Relaxed point defects in MoN (P-6m2)

Each is one defect in a periodic cell, named by the atoms that it adds and removes. Nearby atoms may have rearranged, and its site needn't be the most stable one. Unless it was free, the lattice is the bulk crystal's, which may come from another functional.

One interstitial H atom (HMo16N16), relaxed in r2SCAN with the lattice free:
33
Lattice="-4.3133 2.4903 5.6856 4.3133 -2.4903 5.6857 7.1896 2.4917 0" pbc="T T T"
N 2.871 1.663 1.401
N 5.725 1.677 1.454
Mo 2.872 0.002 2.828
Mo 4.323 2.486 2.838
Mo 7.182 2.491 2.812
N 4.315 -0.807 4.22
N -0.018 1.649 4.22
N 2.874 1.635 4.203
N 5.783 1.643 4.244
N -2.854 1.675 4.203
N 1.433 -0.827 4.256
Mo 4.301 -2.367 5.671
Mo 0.003 0.015 5.671
Mo 2.896 -0.013 5.671
Mo 5.74 -0.009 5.671
Mo 8.614 0.009 5.671
Mo 1.326 2.44 5.671
Mo 4.403 2.44 5.671
Mo -1.416 2.48 5.671
H 2.867 3.327 5.671
N 1.433 -0.827 7.086
N 4.315 -0.807 7.122
N -0.018 1.649 7.122
N 2.874 1.635 7.139
N 5.783 1.643 7.099
N -2.854 1.675 7.139
Mo 2.872 0.002 8.514
Mo 5.749 0.008 8.53
Mo 1.435 2.498 8.498
Mo 4.323 2.486 8.504
Mo 7.182 2.491 8.53
N 2.871 1.663 9.942
N 5.725 1.677 9.888

One N vacancy (Mo32N31), relaxed in r2SCAN:
63
Lattice="-7.1552 2.4786 -5.6803 1.431 7.4359 -5.6803 7.1552 -2.4786 -5.6803" pbc="T T T"
N 2.836 6.624 -15.621
Mo -1.418 7.443 -14.204
N 1.423 4.134 -12.792
N 4.291 4.13 -12.771
N -0.006 6.614 -12.773
N 2.869 6.613 -12.781
Mo 0 4.948 -11.361
Mo -2.863 4.961 -11.36
Mo 2.864 4.964 -11.361
Mo 5.737 4.965 -11.357
Mo -4.291 7.434 -11.36
Mo -1.436 7.433 -11.356
Mo 0.001 0.003 -11.35
Mo -1.428 2.478 -11.35
Mo 1.431 2.479 -11.35
N 2.836 1.665 -9.941
N 5.719 1.653 -9.941
N -1.432 4.102 -9.941
N 1.429 4.102 -9.941
N 4.307 4.139 -9.941
N 7.183 4.15 -9.941
N -2.868 6.606 -9.941
N 0.003 6.596 -9.941
N 2.86 6.604 -9.941
Mo 0.001 0.003 -8.531
Mo 2.854 0.005 -8.52
Mo 5.727 0.002 -8.518
Mo -1.428 2.478 -8.531
Mo 1.431 2.479 -8.531
Mo 4.299 2.477 -8.52
Mo 7.152 2.478 -8.521
Mo 0 4.948 -8.52
Mo -2.863 4.961 -8.521
Mo 2.864 4.964 -8.52
Mo -4.291 7.434 -8.521
Mo -1.436 7.433 -8.525
N -0.001 1.652 -7.182
N 4.294 -0.834 -7.108
N -2.861 1.645 -7.093
N 2.861 1.644 -7.089
N 5.731 1.657 -7.1
N -4.295 4.123 -7.111
N -1.424 4.136 -7.101
N 1.423 4.134 -7.089
N 4.291 4.13 -7.11
N -0.006 6.614 -7.108
N 2.869 6.613 -7.1
N 7.154 -0.827 -7.019
Mo 0.003 0.001 -5.682
Mo 2.859 -0.002 -5.679
Mo -4.301 2.484 -5.681
Mo -1.428 2.481 -5.682
Mo 1.428 2.477 -5.68
Mo -2.856 4.955 -5.681
Mo -0.003 4.956 -5.679
N 4.323 -0.812 -4.26
N -0.005 1.65 -4.26
N -2.872 1.662 -4.26
N 2.86 1.652 -4.26
N 1.43 4.13 -4.26
Mo 0.003 0.001 -2.838
Mo 2.859 -0.002 -2.841
Mo 1.428 2.477 -2.841
